Relaxed structures from a DFT study of the aqueous cleavage of the Si-O bond of SiF3-OSi(OH)2F (a cluster model of SiO2) by water (helped by H3PO4); 3 further explicit waters

They can include metastable forms and fragments. Learned potentials proposed many of the starting structures.

The reactants' complex (4 F, 13 H, 11 O, 1 P and 2 Si atoms, singlet), relaxed in B3LYP-D4 in a continuum of water:
31
pbc="F F F"
O 0.395 1.765 -2.159
Si -1.073 1.236 -1.798
O -1.263 -0.353 -2.032
F -2.069 2.021 -2.781
O -1.568 1.654 -0.297
Si -1.534 1.719 1.281
F -2.687 2.701 1.764
F -0.201 2.337 1.876
F -1.843 0.347 2.004
O 0.809 -2.199 -2.082
O 2.9 -0.067 1.657
P 2.078 -0.004 0.325
O 2.545 -1.311 -0.397
O 0.547 -0.155 0.636
O 2.291 1.265 -0.434
O 2.511 1.984 3.203
O -0.489 -2.488 0.612
O -2.931 -1.686 -0.44
H 1.16 1.594 -1.526
H -1.936 -0.846 -1.484
H 1.119 -2.377 -2.983
H 0.094 -1.525 -2.167
H 2.788 0.744 2.259
H 1.903 -1.659 -1.113
H 0.154 -1.106 0.674
H 1.65 2.345 2.932
H 3.143 2.705 3.05
H -1.409 -2.301 0.312
H -0.06 -2.883 -0.167
H -3.533 -2.323 -0.857
H -3.49 -1.136 0.132

The products' complex (4 F, 13 H, 11 O, 1 P and 2 Si atoms, singlet), relaxed in B3LYP-D4 in a continuum of water:
31
pbc="F F F"
O -1.392 -0.226 1.852
Si -0.17 0.84 2.049
O 1.298 0.138 2.102
F -0.386 1.407 3.536
O -0.277 2.038 0.978
Si -2.035 2.021 -1.596
F -1.234 3.384 -1.482
F -2.981 1.861 -0.335
F -3.02 2.249 -2.827
O -1.079 0.783 -1.87
O 0.31 -2.971 -1.979
P 0.161 -2.274 -0.574
O 0.173 -3.396 0.491
O 1.456 -1.423 -0.306
O -1.086 -1.444 -0.593
O -0.85 -2.843 2.738
O 1.961 2.855 -0.156
O 1.684 0.654 -1.816
H -1.471 -0.629 0.954
H 1.545 -0.443 1.355
H -1.125 -0.102 -1.374
H 0.56 2.412 0.573
H 1.124 -3.488 -2.12
H -0.219 -3.176 1.432
H 1.597 -0.625 -0.934
H -0.2 -2.855 3.46
H -1.107 -1.9 2.633
H 2.013 2.145 -0.835
H 1.87 3.681 -0.656
H 0.738 0.804 -2.038
H 2.144 0.523 -2.661

An intermediate (4 F, 13 H, 11 O, 1 P and 2 Si atoms, singlet), relaxed in B3LYP-D4 in a continuum of water:
31
pbc="F F F"
O -0.365 1.894 -3.36
Si -1.258 1.309 -2.141
O -1.279 -0.296 -2.379
F -2.762 1.872 -2.262
O -0.687 1.762 -0.709
Si -0.752 1.571 0.928
F -1.536 2.631 1.884
F 0.656 2.511 1.102
F -2.203 0.666 0.83
O 1.058 -1.614 -1.804
O 2.212 -0.151 2.785
P 1.277 -0.631 1.643
O 2.037 -0.331 0.301
O 0.936 -2.073 1.828
O -0.017 0.242 1.646
O 2.508 2.371 3.075
O -0.268 -3.12 -0.134
O -2.445 -1.73 -0.403
H -0.045 2.808 -3.338
H -1.806 -0.868 -1.762
H 1.64 -1.894 -2.528
H 0.304 -1.121 -2.207
H 2.373 0.86 2.904
H 1.688 -0.789 -0.524
H 0.19 -2.76 0.724
H 1.88 2.658 2.379
H 3.378 2.689 2.787
H -1.173 -2.661 -0.188
H 0.275 -2.7 -0.876
H -2.489 -0.977 0.226
H -3.329 -2.129 -0.428

An intermediate (4 F, 13 H, 11 O, 1 P and 2 Si atoms, singlet), relaxed in B3LYP-D4 in a continuum of water:
31
pbc="F F F"
O -0.41 1.657 1.687
Si 1.057 1.708 0.983
O 2.012 0.502 1.48
F 1.785 3.037 1.509
O 0.925 1.782 -0.613
Si 0.382 2.004 -2.129
F -1.225 1.911 -2.378
F 0.312 3.661 -2.059
F 1.487 2.056 -3.315
O 0.372 0.161 -2.45
O -1.263 -2.178 1.671
P -0.454 -2.137 0.347
O -1.211 -1.199 -0.666
O -0.673 -3.535 -0.355
O 0.987 -1.795 0.521
O -0.81 -0.437 3.448
O 2.479 -1.095 -1.693
O -2.483 0.913 0.125
H -1.212 1.483 1.13
H 1.705 -0.402 1.215
H -0.287 -0.344 -1.913
H 1.257 -0.315 -2.262
H -1.039 -1.474 2.405
H -1.761 -0.431 -0.291
H -0.111 -4.255 -0.018
H 0.006 -0.619 3.941
H -0.629 0.386 2.936
H 2.045 -1.464 -0.887
H 2.724 -1.861 -2.233
H -3.36 0.825 0.535
H -2.608 1.456 -0.672

An intermediate (4 F, 13 H, 11 O, 1 P and 2 Si atoms, singlet), relaxed in B3LYP-D4 in a continuum of water:
31
pbc="F F F"
O -0.497 1.663 1.794
Si 0.85 1.923 0.906
O 1.917 0.715 1.06
F 1.586 3.196 1.548
O 0.437 2.282 -0.6
Si 0.398 1.922 -2.211
F -1.331 1.972 -2.196
F 0.379 3.178 -3.251
F 2.073 1.829 -2.335
O 0.318 0.323 -2.741
O -0.998 -2.226 2.029
P -0.504 -2.252 0.561
O -1.548 -1.587 -0.383
O -0.626 -3.748 0.07
O 0.892 -1.709 0.416
O -0.348 -0.381 3.603
O 1.891 -1.443 -1.886
O -2.368 0.833 0.026
H -1.302 1.419 1.267
H 1.578 -0.2 0.896
H -0.574 -0.054 -2.806
H 1.29 -0.698 -2.299
H -0.681 -1.463 2.672
H -1.863 -0.64 -0.184
H -0.003 -4.371 0.484
H 0.574 -0.457 3.898
H -0.379 0.431 3.04
H 2.801 -1.099 -1.817
H 1.525 -1.592 -0.924
H -3.326 0.909 0.163
H -2.16 1.325 -0.8

An intermediate (4 F, 13 H, 11 O, 1 P and 2 Si atoms, singlet), relaxed in B3LYP-D4 in a continuum of water:
31
pbc="F F F"
O -2.139 1.161 -0.715
Si -1.673 0.979 0.835
O -0.49 2.04 1.225
F -2.969 1.389 1.696
O -1.192 -0.487 1.223
Si -1.569 -2.14 1.268
F -1.484 -2.253 2.926
F -3.223 -1.941 1.224
F -1.677 -3.807 1.093
O 1.973 0.98 1.699
O -0.112 -0.322 -1.866
P 1.344 -0.125 -1.608
O 1.838 1.341 -1.813
O 2.156 -0.993 -2.642
O 1.796 -0.607 -0.191
O -1.545 -2.122 -0.643
O 0.453 3.373 -0.927
O 0.33 -2.428 1.186
H -1.511 0.762 -1.357
H -0.198 2.653 0.503
H 1.922 0.11 0.592
H 2.638 1.675 1.569
H -0.954 -1.47 -1.135
H 1.016 4.152 -0.784
H 3.122 -1.018 -2.517
H 1.094 1.434 1.658
H -1.464 -2.99 -1.071
H 1.272 2.106 -1.467
H -0.234 3.66 -1.553
H 0.873 -1.787 0.656
H 0.607 -3.326 0.937

An intermediate (4 F, 13 H, 11 O, 1 P and 2 Si atoms, singlet), relaxed in B3LYP-D4 in a continuum of water:
31
pbc="F F F"
O -2.374 0.657 -1.147
Si -1.969 1.154 0.331
O -1.343 2.631 0.46
F -3.319 1.199 1.178
O -0.899 0.067 1.011
Si -0.972 -1.814 1.455
F -0.711 -1.378 3.042
F -2.626 -1.625 1.585
F -1.017 -3.446 1.778
O 1.311 1.075 1.851
O -0.243 -0.676 -2.159
P 1.188 -0.226 -2.149
O 1.391 1.3 -2.374
O 2.003 -0.791 -3.381
O 1.927 -0.632 -0.844
O -1.332 -2.19 -0.369
O 1.238 2.793 -0.273
O 0.701 -1.803 1.017
H -1.653 0.248 -1.687
H -0.425 2.82 0.134
H 1.277 1.444 2.749
H 1.951 0.344 1.89
H -0.849 -1.674 -1.091
H 1.522 2.273 0.516
H 1.893 -1.745 -3.546
H -0.03 0.476 1.379
H -2.272 -2.228 -0.613
H 1.346 1.898 -1.55
H 1.758 3.612 -0.279
H 1.387 -1.113 -0.093
H 1.144 -2.649 1.179
